Relaxed structures: amorphous SiO2/HfO2 with an oxide layer of 50% Ge and 50% Po

Each slab has the added oxide between SiO2 below and HfO2 above. Learned potentials melted, quenched and relaxed it. DFT then relaxed only its middle, for up to 12 steps.

A slab (Ge4Hf24O112Po4Si24), relaxed in r2SCAN:
168
Lattice="10.5 0 0 0 10.5 0 0 0 29" pbc="T T F"
O 3.533 9.895 5.016
O 1.272 0.677 5.105
O 3.287 2.171 5.072
O 3.229 7.18 5.366
O 9.991 2.781 5.459
Si 2.821 0.724 5.619
O 2.45 4.68 5.583
O 9.232 0.253 5.808
O 5.011 3.895 5.76
Si 0.002 1.269 5.866
O 7.404 2.807 5.916
Si 3.462 3.5 5.979
Si 3.416 8.642 6.047
Si 2.376 6.126 6.277
Si 8.826 3.444 6.387
O 0.836 6.633 6.439
O 8.62 5.064 6.486
Si 6.089 3.212 6.763
O 1.993 8.897 6.843
O 7.237 9.408 6.934
O 4.726 8.61 6.98
Si 8.752 9.887 7.108
O 3.221 0.674 7.226
O 6.768 6.92 7.18
O 9.786 8.64 7.28
O 0.48 1.343 7.426
Si 0.744 7.982 7.369
O 5.498 1.942 7.586
O 3.233 3.182 7.578
Si 7.53 5.58 7.602
Si 6.188 8.374 7.598
O 6.457 4.384 7.815
O 3.021 6.167 7.792
O 9.069 2.975 7.929
Si 3.953 1.817 8.127
O 8.807 0.345 8.427
Si 9.789 1.639 8.486
O 1.142 7.632 8.901
O 8.387 5.908 8.964
Si 2.617 6.966 9.172
O 6.318 8.571 9.18
O 3.772 7.97 9.606
O 3.712 1.291 9.667
O 10.287 2.048 9.959
O 2.45 5.895 10.336
Si 8.187 5.596 10.541
O 8.779 4.063 10.741
O 6.601 5.833 10.834
Po 5.571 7.689 10.831
Si 10.149 3.271 11.014
Si 3.088 0.747 11.101
O 1.491 0.329 11.179
O 0.969 4.108 11.269
O 7.257 8.727 11.511
O 9.026 6.493 11.631
Si 2.144 5.173 11.711
O 3.963 9.994 11.757
Po 7.595 0.154 11.905
O 3.125 1.98 12.093
O 3.558 4.479 12.113
O 9.984 2.377 12.427
O 9.511 10.121 12.377
Ge 0.421 0.63 12.557
O 1.645 6.109 12.908
Si 3.624 3.164 13.059
Si 3.9 9.404 13.336
O 7.606 2.05 13.371
Ge 8.847 6.296 13.368
O 4.998 8.148 13.353
O 8.636 4.561 13.489
O 6.494 10.309 13.49
O 2.455 8.676 13.607
O 5.047 2.784 13.65
Si 8.874 2.979 13.698
O 1.134 0.6 14.081
O 7.657 7.428 14.143
O 2.494 3.41 14.189
O 4.016 0.165 14.339
O 10.088 6.939 14.406
Hf 5.837 1.289 14.656
Ge 5.881 7.32 14.713
Po 1.927 7.037 14.754
O 9.676 2.623 14.994
O 4.011 6.499 15.178
O 6.235 5.683 15.326
O 8.695 10.152 15.463
Hf 9.133 8.338 15.748
Hf 1.947 0.039 15.84
Si 2.692 3.503 15.806
O 0.696 8.725 15.919
O 4.25 3.954 16.027
O 5.962 8.48 16.023
O 6.981 1.97 16.106
Si 4.867 5.435 16.213
O 3.349 9.056 16.259
O 2.439 2.002 16.366
O 1.723 4.681 16.364
Hf 9.033 1.429 16.457
O 5.232 0.381 16.74
Si 4.825 9.264 16.911
O 0.376 0.751 16.999
O 8.754 7.71 17.543
O 8.876 2.917 17.743
O 4.989 5.975 17.693
Ge 6.339 1.49 17.844
O 7.786 0.414 18.029
O 2.706 6.862 18.021
O 2.491 0.035 18.19
O 6.049 3.161 18.311
O 3.03 3.437 18.419
Hf 1.71 5.078 18.423
Hf 1.502 1.861 18.539
Po 1.327 8.402 18.495
O 4.829 8.877 18.506
O 0.3 6.523 18.875
O 0.504 3.675 19.116
O 5.302 1.132 19.369
Hf 4.234 6.672 19.5
Hf 8.918 7.117 19.51
O 10.402 1.244 19.568
Hf 9.06 3.323 19.608
Hf 4.592 3.36 19.682
Hf 3.844 10.374 19.706
Hf 8.863 10.464 19.744
O 10.235 8.855 19.757
O 8.338 5.21 19.987
O 5.3 5.139 20.095
O 2.742 5.38 20.132
O 2.742 8.554 20.114
O 2.762 1.594 20.176
O 7.776 8.673 20.172
O 7.92 1.732 20.261
O 3.911 3.417 21.804
O 9.164 3.411 21.82
O 3.912 6.918 21.8
O 9.164 6.913 21.821
O 3.91 10.419 21.803
O 9.162 10.41 21.817
O 1.386 3.417 22.002
O 6.638 3.419 22.009
O 1.383 6.916 21.997
O 6.64 6.921 22.009
O 1.383 10.414 21.999
O 6.636 10.423 22.01
Hf 2.503 1.666 22.285
Hf 7.754 1.669 22.304
Hf 2.502 5.168 22.284
Hf 7.755 5.169 22.305
Hf 2.502 8.666 22.282
Hf 7.754 8.672 22.303
Hf 5.164 3.42 23.392
Hf 10.423 3.413 23.399
Hf 5.164 6.921 23.389
Hf 10.422 6.914 23.399
Hf 5.162 10.422 23.392
Hf 10.421 10.412 23.397
O 1.073 1.663 23.816
O 3.873 1.673 23.76
O 6.314 1.673 23.827
O 9.131 1.663 23.773
O 1.069 5.168 23.817
O 3.871 5.174 23.758
O 6.311 5.171 23.821
O 9.127 5.162 23.777
O 1.071 8.661 23.817
O 3.871 8.671 23.756
O 6.311 8.672 23.822
O 9.127 8.67 23.776

A slab (Ge4Hf24O112Po4Si24), relaxed in r2SCAN:
168
Lattice="10.5 0 0 0 10.5 0 0 0 29" pbc="T T F"
O 6.418 1.572 5.069
O 6.151 4.342 5.095
O 4.098 6.416 5.071
O 1.29 6.825 5.115
O 8.534 3.008 5.242
O 9.166 7.465 5.215
O 7.341 9.453 5.376
O 0.769 2.7 5.641
Si 6.956 3.012 5.639
O 6.619 6.899 5.647
O 4.811 10.078 5.635
O 10.021 4.987 5.704
Si 5.498 5.743 5.703
Si 6.309 0.128 5.829
Si 10.364 6.546 5.845
Si 2.75 7.057 5.809
Si 7.791 7.989 5.929
Si 9.867 3.431 6.05
O 2.774 8.665 6.04
O 2.642 0.963 6.099
Si 3.431 10.082 6.463
Si 2.055 2.389 6.598
O 3.116 3.634 6.618
O 5.06 5.32 7.209
O 2.64 6.227 7.203
O 6.863 2.955 7.272
O 6.517 0.387 7.414
O 10.346 6.828 7.456
O 8.091 8.083 7.537
O 9.66 3.035 7.625
Si 3.524 4.917 7.562
O 3.594 10.123 8.07
O 1.585 2.335 8.156
Si 6.589 1.735 8.299
Si 9.029 7.041 8.376
O 8.13 5.674 8.55
Si 0.198 2.79 8.824
O 5.143 2.228 8.884
O 3.562 4.43 9.105
O 7.588 1.456 9.524
O 0.251 4.161 9.685
Si 3.741 9.753 9.651
O 10.292 1.597 9.816
Si 4.759 3.545 9.764
O 4.847 8.571 9.819
O 6.098 4.426 9.891
O 9.411 7.49 9.865
Si 7.322 5.448 9.952
O 2.317 9.374 10.317
O 6.746 6.88 10.438
O 4.207 0.467 10.598
O 7.152 9.563 10.668
Si 6.101 8.304 10.832
Si 7.456 0.63 10.915
O 8.402 4.734 10.966
Si 10.02 4.484 11.101
O 4.304 3.005 11.222
Si 10.229 1.542 11.428
Si 9.857 7.339 11.431
O 0.132 5.882 11.624
O 0.319 8.587 11.632
Si 4.644 1.503 11.75
Si 1.529 9.601 11.719
O 8.807 0.84 11.788
O 6.287 1.316 11.81
O 0.96 0.632 11.932
O 10.214 3.099 11.987
O 5.617 8.28 12.378
O 8.741 7.443 12.558
O 2.373 9.219 13.055
O 4.042 1.174 13.191
Po 6.016 9.598 13.902
Po 7.384 3.589 13.981
O 5.373 4.276 14.031
O 8.529 5.375 14.384
O 6.291 1.779 14.584
Hf 9.035 7.442 14.578
O 10.457 8.898 14.601
Ge 1.64 9.118 14.657
O 7.545 8.75 14.755
O 4.715 8.602 15.043
Po 4.43 1.985 15.245
O 3.185 5.181 15.261
Si 4.813 4.986 15.432
O 0.263 6.21 15.481
O 2.479 10.372 15.615
O 5.71 6.233 15.74
O 2.413 7.887 15.719
O 8.059 3.297 15.791
Ge 1.935 6.165 16.026
Ge 3.81 9.411 16.346
O 5.026 0.329 16.358
Hf 9.161 4.914 16.406
O 5.069 3.693 16.456
O 8.395 6.919 16.503
O 0.267 3.76 16.638
Po 6.558 6.951 17.597
O 2.03 6.119 17.756
O 7.48 4.951 17.898
O 4.147 9.065 18.016
O 6.927 9.112 18.2
O 7.072 1.883 18.284
O 9.57 8.645 18.318
O 1.819 1.66 18.402
O 4.559 1.972 18.407
O 4.882 5.437 18.419
O 9.985 5.436 18.401
O 9.937 1.604 18.508
Hf 0.585 3.366 18.516
O 1.475 9.246 18.55
Hf 5.881 0.257 18.616
Hf 5.857 3.609 18.6
Hf 0.48 7.319 18.735
Ge 0.749 0.308 19.126
O 2.217 3.881 19.6
O 7.396 6.978 19.651
Hf 3.449 5.622 19.806
Hf 8.343 8.861 19.794
Hf 8.418 1.857 19.864
Hf 3.238 2.012 19.882
Hf 8.538 5.308 19.875
Hf 3.157 8.948 19.918
O 2.04 7.189 20.035
O 7.311 0.17 20.135
O 7.32 3.659 20.094
O 4.611 0.097 20.237
O 9.88 3.583 20.245
O 9.889 0.009 20.325
O 4.626 3.692 20.327
O 4.515 7.31 20.343
O 2.082 0.268 20.399
O 9.831 7.12 20.384
O 3.456 1.914 21.98
O 8.706 1.914 21.983
O 3.456 5.416 21.98
O 8.706 5.415 21.983
O 3.457 8.914 21.98
O 8.707 8.912 21.982
O 0.734 1.911 22.183
O 5.985 1.913 22.178
O 0.734 5.411 22.181
O 5.985 5.412 22.177
O 0.735 8.911 22.18
O 5.984 8.913 22.177
Hf 4.874 0.164 22.465
Hf 10.123 0.159 22.467
Hf 4.873 3.664 22.463
Hf 10.122 3.66 22.468
Hf 4.872 7.163 22.463
Hf 10.122 7.16 22.468
Hf 2.209 1.91 23.567
Hf 7.459 1.912 23.568
Hf 2.21 5.41 23.568
Hf 7.459 5.412 23.568
Hf 2.211 8.909 23.567
Hf 7.458 8.912 23.567
O 3.507 0.162 23.937
O 8.755 0.161 23.94
O 3.505 3.662 23.936
O 8.755 3.664 23.941
O 3.506 7.163 23.939
O 8.755 7.163 23.942
O 1.065 0.159 23.993
O 6.314 0.163 23.99
O 1.064 3.661 23.995
O 6.314 3.664 23.991
O 1.066 7.16 23.992
O 6.314 7.163 23.989

A slab (Ge4Hf24O112Po4Si24), relaxed in r2SCAN:
168
Lattice="10.5 0 0 0 10.5 0 0 0 29" pbc="T T F"
O 5.259 4.156 5.135
O 2.559 4.74 5.065
O 4.433 6.752 5.079
O 10.474 4.151 5.402
Si 4.066 5.213 5.513
O 2.59 8.597 5.511
O 5.955 1.586 5.619
O 5.133 9.379 5.575
O 7.864 3.404 5.812
O 10.284 9.016 5.79
Si 4.122 8.143 5.918
Si 6.244 3.152 5.999
Si 1.242 4.993 6.016
O 0.971 6.608 6.048
O 7.634 10.082 6.076
Si 6.064 0.06 6.233
Si 1.165 8.214 6.219
Si 9.262 3.897 6.477
Si 8.955 9.348 6.715
O 3.843 5.244 7.112
O 9.126 5.378 7.119
O 8.441 7.936 7.289
O 5.896 3.523 7.545
O 4.256 7.725 7.516
O 1.379 4.453 7.568
O 5.434 0.229 7.733
O 9.848 2.943 7.691
O 1.408 8.662 7.752
O 6.817 6.023 7.892
O 9.446 10.3 7.929
Si 8.358 6.497 7.969
Si 3.867 6.323 8.306
Si 6.134 4.733 8.606
Si 0.545 3.571 8.666
O 2.417 6.531 8.998
O 7.324 1.155 9.081
Si 8.752 0.419 9.247
Si 5.749 0.812 9.194
Si 1.678 7.972 9.193
O 4.853 5.509 9.316
O 1.746 2.669 9.352
O 8.822 6.497 9.547
O 7.093 4.192 9.774
O 5.121 2.128 9.933
O 9.757 1.422 9.983
O 10.19 4.046 9.956
O 2.788 8.779 10.01
O 0.336 7.906 10.057
O 5.054 10.148 10.099
O 8.348 9.668 10.178
Si 9.674 7.009 10.832
Si 3.587 9.901 10.761
O 2.61 0.678 10.869
Si 2.106 2.219 10.886
Si 9.855 2.749 10.921
Si 7.354 4.251 11.388
Si 4.895 2.486 11.515
O 3.354 3.003 11.599
O 8.462 3.018 11.661
O 0.741 2.477 11.752
O 0.105 6.057 11.773
Si 8.292 9.445 11.765
O 8.913 7.963 11.911
O 5.93 3.617 12.03
O 7.792 5.589 12.086
O 4.035 9.346 12.236
O 6.756 9.498 12.315
O 9.197 0.026 12.537
O 5.168 1.192 12.504
Si 5.358 10.107 12.842
O 2.402 5.975 13.112
Si 0.742 5.902 13.23
O 0.087 4.572 13.845
O 0.325 7.15 14.231
Po 3.758 6.786 14.283
Hf 9.199 0.674 14.386
O 5.2 9.604 14.402
O 0.729 1.594 14.458
O 8.969 2.704 14.454
O 7.165 1.04 14.7
Po 7.099 3.392 14.822
Po 8.413 6.999 14.907
Ge 0.389 3.302 15.033
O 8.281 9.342 14.951
O 2.088 3.879 15.25
O 1.28 9.472 15.17
O 4.354 5.184 15.393
O 7.991 5.09 15.517
Ge 1.294 0.555 15.933
O 2.583 7.222 15.864
Po 6.575 9.929 15.89
Ge 0.831 7.959 15.986
O 6.721 7.66 16.146
O 10 0.519 16.324
O 2.72 1.394 16.401
O 9.675 7.44 16.434
Ge 3.108 4.423 16.511
O 6.709 2.779 16.667
O 10.294 3.193 16.659
O 4.013 3.42 17.615
O 2.078 5.331 17.695
O 1.334 8.199 17.731
O 4.62 8.505 17.89
O 8.044 0.445 17.99
Hf 9.934 1.734 18.021
O 4.687 5.933 18.023
O 7.923 5.922 18.044
O 1.226 0.389 18.074
O 4.815 0.852 18.221
Hf 6.349 7.056 18.175
Hf 3.043 7.262 18.263
Hf 2.844 1.816 18.455
Hf 6.616 1.91 18.455
O 0.98 2.788 18.87
O 8.517 2.898 18.863
O 6.642 8.646 19.375
Hf 4.717 9.812 19.54
O 6.226 3.459 19.615
Hf 1.333 4.583 19.584
Hf 4.599 4.586 19.585
Hf 8.102 4.727 19.552
O 9.846 8.571 19.61
Hf 1.059 9.555 19.573
Hf 8.306 9.775 19.674
O 2.908 8.606 19.762
O 3.069 3.362 19.941
O 2.999 0.574 20.05
O 9.946 0.632 19.999
O 10.004 5.379 19.979
O 2.909 5.977 20.021
O 6.487 0.597 20.119
O 6.346 5.958 20.068
O 1.194 4.7 21.709
O 4.695 4.7 21.71
O 8.197 4.7 21.708
O 1.196 9.949 21.711
O 4.694 9.95 21.711
O 8.197 9.949 21.711
O 1.195 1.975 21.903
O 4.695 1.975 21.905
O 8.193 1.976 21.903
O 1.194 7.227 21.901
O 4.695 7.226 21.904
O 8.195 7.226 21.903
Hf 2.944 0.86 22.194
Hf 6.444 0.861 22.194
Hf 9.943 0.86 22.193
Hf 2.944 6.111 22.192
Hf 6.444 6.111 22.192
Hf 9.944 6.11 22.192
Hf 1.195 3.446 23.292
Hf 4.695 3.447 23.293
Hf 8.195 3.447 23.293
Hf 1.195 8.696 23.293
Hf 4.696 8.697 23.294
Hf 8.196 8.696 23.294
O 2.945 2.299 23.719
O 6.444 2.299 23.721
O 9.944 2.299 23.716
O 2.944 4.741 23.666
O 6.447 4.74 23.666
O 9.944 4.741 23.666
O 2.944 7.549 23.718
O 6.445 7.548 23.72
O 9.945 7.548 23.717
O 2.945 9.99 23.669
O 6.445 9.989 23.668
O 9.946 9.991 23.668

A slab (Ge4Hf24O112Po4Si24), relaxed in r2SCAN:
168
Lattice="10.5 0 0 0 10.5 0 0 0 29" pbc="T T F"
O 8.712 0.802 5.05
O 3.571 0.845 5.217
O 0.924 1.578 5.165
O 3.072 6.178 5.206
O 9.361 3.34 5.292
O 2.744 3.464 5.306
O 6.132 10.405 5.448
O 8.337 8.736 5.492
Si 9.87 1.815 5.63
O 0.664 5.128 5.613
Si 2.43 1.911 5.734
O 8.807 6.131 5.702
O 4.128 8.732 5.676
Si 7.721 10.218 5.794
Si 2.249 4.91 5.854
Si 9.651 4.77 6.036
Si 4.583 10.281 5.975
Si 3.612 7.319 6.262
Si 8.448 7.494 6.532
O 4.711 6.505 7.14
O 9.931 1.533 7.233
O 7.008 7.413 7.226
O 2.352 7.602 7.272
O 2.51 1.845 7.361
O 7.852 10.403 7.406
O 2.392 4.998 7.479
O 4.439 0.126 7.578
O 9.295 4.494 7.608
O 9.434 7.773 7.81
O 7.606 2.42 7.902
O 6.715 4.896 7.99
Si 6.062 6.389 8.001
Si 8.604 1.15 8.087
Si 2.115 6.365 8.311
Si 3.667 1.329 8.38
Si 7.96 3.932 8.361
O 4.771 2.489 8.756
O 0.88 9.254 8.95
O 0.691 6.502 9.038
Si 10.411 7.937 9.04
O 9.011 0.582 9.519
O 3.162 6.758 9.498
O 2.856 0.568 9.576
O 5.872 6.713 9.551
O 8.278 4.058 9.943
Si 1.747 10.013 10.115
Si 5.135 2.874 10.369
O 4.683 9.087 10.39
O 9.695 8.015 10.472
O 6.619 2.191 10.592
O 5.171 4.455 10.607
Si 3.673 7.83 10.613
O 0.729 0.439 10.991
Si 9.632 0.683 11.008
Si 5.665 5.977 11.006
O 7.215 8.53 11.032
O 2.326 8.751 11.024
Si 7.878 3.074 11.164
O 9.233 2.195 11.391
O 4.195 2.202 11.52
O 4.423 6.847 11.669
Si 8.683 8.493 11.665
O 7.033 5.991 11.817
Po 5.952 9.919 11.808
O 8.945 10.099 11.965
O 1.994 5.118 12.351
Po 0.81 3.504 12.626
O 7.428 3.562 12.6
O 9.894 5.112 12.637
Po 0.634 6.773 12.602
O 9.14 7.632 12.934
Si 3.96 1.983 13.164
O 2.34 1.909 13.36
O 6.127 9.002 13.522
O 4.641 0.576 13.587
Po 7.64 5.249 13.723
O 10.01 1.659 13.835
O 5.644 5.548 14.028
O 4.661 3.096 14.06
O 0.962 7.023 14.535
O 0.772 3.755 14.595
O 7.585 0.7 14.928
O 1.54 9.899 14.854
Hf 1.116 1.293 15.05
Ge 8.746 1.993 15.1
O 8.143 3.617 15.124
Ge 4.689 4.532 15.072
Hf 5.838 10.348 15.209
O 3.027 4.944 15.362
Ge 1.581 8.319 15.593
Si 1.799 4.038 15.897
O 3.23 7.883 15.88
O 2.187 2.482 16.193
O 9.998 1.625 16.391
O 5.55 8.807 16.442
O 5.246 1.204 16.561
O 5.501 4.648 16.58
O 0.824 4.812 16.887
O 0.558 8.354 16.948
Si 4.173 8.314 17.161
O 3.478 9.553 17.929
O 7.729 1.028 18.021
Ge 6.01 1.443 18.098
O 8.81 3.539 18.247
O 3.301 3.713 18.214
O 4.134 6.951 18.169
O 9.031 6.804 18.343
Hf 4.855 4.876 18.433
Hf 9.992 1.711 18.549
Hf 10.207 5.088 18.488
O 9.626 10.216 18.714
O 5.951 3.064 18.84
Hf 10.425 8.365 18.805
O 1.489 1.21 19.093
O 6.805 8.51 19.238
O 1.011 6.445 19.255
O 0.527 3.472 19.408
O 5.753 0.392 19.474
O 6.484 5.345 19.627
Hf 7.702 10.21 19.727
Hf 2.991 10.325 19.718
Hf 2.425 3.079 19.821
O 1.55 8.84 19.824
Hf 7.685 3.576 19.883
Hf 7.707 6.943 19.883
Hf 2.794 7.062 19.921
O 8.8 1.757 20.305
O 3.621 5.173 20.289
O 3.683 1.639 20.407
O 8.985 5.126 20.367
O 9.057 8.519 20.435
O 3.95 8.629 20.45
O 2.548 3.386 22.006
O 7.802 3.404 22.006
O 2.553 6.875 22.012
O 7.805 6.904 22.004
O 2.547 10.398 22.015
O 7.8 10.393 22.014
O 5.077 3.395 22.194
O 10.325 3.397 22.207
O 5.078 6.891 22.195
O 10.332 6.898 22.204
O 5.072 10.396 22.209
O 10.326 10.394 22.22
Hf 3.956 1.647 22.496
Hf 9.213 1.647 22.498
Hf 3.957 5.141 22.49
Hf 9.212 5.15 22.491
Hf 3.964 8.641 22.493
Hf 9.213 8.645 22.503
Hf 1.296 3.393 23.595
Hf 6.541 3.399 23.586
Hf 1.296 6.889 23.597
Hf 6.546 6.895 23.586
Hf 1.297 10.393 23.603
Hf 6.544 10.397 23.594
O 0.146 1.648 24.028
O 2.587 1.646 23.972
O 5.394 1.652 24.019
O 7.832 1.653 23.96
O 0.143 5.147 24.024
O 2.586 5.133 23.966
O 5.391 5.146 24.015
O 7.833 5.154 23.957
O 0.148 8.639 24.034
O 2.588 8.637 23.96
O 5.397 8.643 24.018
O 7.836 8.646 23.969

A slab (Ge4Hf24O112Po4Si24), relaxed in r2SCAN:
168
Lattice="10.5 0 0 0 10.5 0 0 0 30" pbc="T T F"
O 4.519 5.859 5.492
O 6.736 7.377 5.631
O 4.384 8.617 5.594
O 4.951 3.143 5.827
O 5.227 0.574 6.029
O 8.844 5.83 5.97
Si 5.155 7.275 6.015
O 8.979 3.137 6.168
O 2.621 10.382 6.281
O 0.638 4.596 6.426
Si 4.517 4.554 6.483
Si 4.161 9.939 6.501
Si 8.043 7.101 6.566
O 9.036 8.365 6.628
O 8.569 0.456 6.675
O 1.422 2.11 6.736
Si 9.541 4.578 6.685
Si 5.426 1.963 6.844
Si 8.461 1.982 7.19
O 3.075 4.313 7.177
Si 1.598 0.597 7.317
Si 1.624 3.633 7.29
O 6.899 2.22 7.409
Si 9.264 9.726 7.465
O 0.322 10.137 7.509
O 5.689 4.797 7.59
O 5.017 7.252 7.642
O 7.51 6.721 8.064
O 4.37 9.854 8.14
O 4.508 1.939 8.198
O 9.303 4.631 8.319
Si 6.006 6.187 8.363
O 9.339 2.092 8.572
O 2.257 0.732 8.795
O 1.1 3.578 8.844
O 8.564 9.489 8.932
Si 3.866 0.668 8.981
Si 10.008 3.449 9.204
O 5.525 6.129 9.897
Si 8.484 10.253 10.342
O 7.66 1.14 10.363
O 4.298 0.407 10.507
O 9.833 3.477 10.806
O 9.968 0.087 10.938
O 2.999 6.756 10.972
Si 4.557 6.309 11.179
O 0.93 8.437 11.169
O 7.773 9.15 11.284
O 4.557 4.884 11.927
Si 1.757 7.245 11.915
Si 0.226 9.652 11.998
Si 4.581 0.787 12.053
O 4.225 2.341 12.136
Po 7.426 2.287 12.051
O 5.238 7.457 12.101
O 2.117 3.786 12.172
O 0.757 6.077 12.379
O 8.304 6.851 12.445
O 6.122 0.75 12.54
Hf 0.216 4.173 12.533
Si 3.637 3.747 12.63
Si 8.241 8.448 12.641
O 1.302 10.435 12.91
O 8.592 4.353 13.035
O 9.671 9.04 13.084
O 3.824 10.308 13.085
O 2.357 8.021 13.254
O 8.506 1.489 13.439
Si 2.495 9.608 13.638
Si 8.143 5.751 13.652
Ge 5.842 7.5 13.718
O 7.133 8.705 13.819
O 6.579 5.966 14.143
O 3.966 3.915 14.216
O 0.448 3.268 14.276
O 4.611 8.248 14.677
O 9.19 6.147 14.834
O 2.305 9.596 15.289
Po 7.169 0.653 15.385
O 5.291 1.533 15.409
O 2.522 1.968 15.504
Si 0.981 2.561 15.609
Ge 4.073 2.79 15.567
O 0.219 1.097 15.885
Po 3.538 7.654 16.247
O 7.173 4.518 16.368
O 5.073 6.377 16.534
Ge 1.159 10.29 16.537
O 7.922 1.964 16.648
O 0.842 3.587 16.84
Po 9.644 6.439 16.811
O 7.394 9.731 16.874
O 4.237 3.762 16.963
O 0.248 8.848 17.024
Si 6.456 5.775 17.061
O 7.658 6.977 17.127
O 4.317 9.132 17.238
Hf 7.705 3.371 17.977
O 9.331 4.817 17.956
O 1.758 0.038 18.186
O 6.201 5.075 18.539
Hf 7.687 8.82 18.578
O 5.938 2.548 18.795
O 9.472 2.528 18.832
Hf 0.664 3.815 18.84
O 2.367 5.103 18.78
O 2.437 2.606 18.851
Hf 4.104 3.816 18.937
O 9.518 7.458 18.893
O 5.98 7.629 18.934
O 2.497 7.933 18.864
Hf 0.572 9.026 19.166
Hf 4.443 8.951 19.243
O 9.177 10.054 19.282
O 6.32 10.057 19.472
O 3.999 0.11 20.22
O 0.319 5.412 20.216
Hf 9.545 1.248 20.345
Hf 2.368 1.264 20.298
Hf 5.846 1.304 20.333
O 4.324 5.302 20.346
Hf 2.416 6.457 20.276
O 7.959 5.223 20.427
Hf 6.171 6.22 20.35
Ge 9.305 6.397 20.503
O 0.802 0.018 20.55
O 7.702 2.019 20.811
O 0.691 2.587 20.754
O 4.189 2.564 20.775
O 7.852 7.718 20.779
O 0.769 7.802 20.813
O 4.16 7.758 20.831
O 2.471 6.586 22.429
O 5.964 6.581 22.433
O 9.463 6.582 22.43
O 2.475 1.33 22.454
O 5.967 1.328 22.455
O 9.461 1.327 22.456
O 2.471 3.856 22.639
O 5.967 3.854 22.649
O 9.467 3.853 22.644
O 2.473 9.113 22.627
O 5.976 9.111 22.63
O 9.471 9.111 22.628
Hf 0.72 2.742 22.936
Hf 4.218 2.738 22.941
Hf 7.716 2.74 22.942
Hf 0.722 7.996 22.907
Hf 4.223 7.994 22.909
Hf 7.721 7.993 22.911
Hf 2.474 0.072 24.031
Hf 5.974 0.072 24.034
Hf 9.472 0.072 24.033
Hf 2.47 5.334 24.018
Hf 5.967 5.334 24.025
Hf 9.468 5.334 24.02
O 0.721 1.367 24.406
O 4.22 1.366 24.415
O 7.716 1.368 24.417
O 0.718 6.626 24.379
O 4.216 6.626 24.386
O 7.716 6.626 24.388
O 0.723 9.424 24.445
O 4.225 9.422 24.445
O 0.721 4.186 24.454
O 4.215 4.184 24.461
O 7.719 4.187 24.46
O 7.725 9.423 24.451
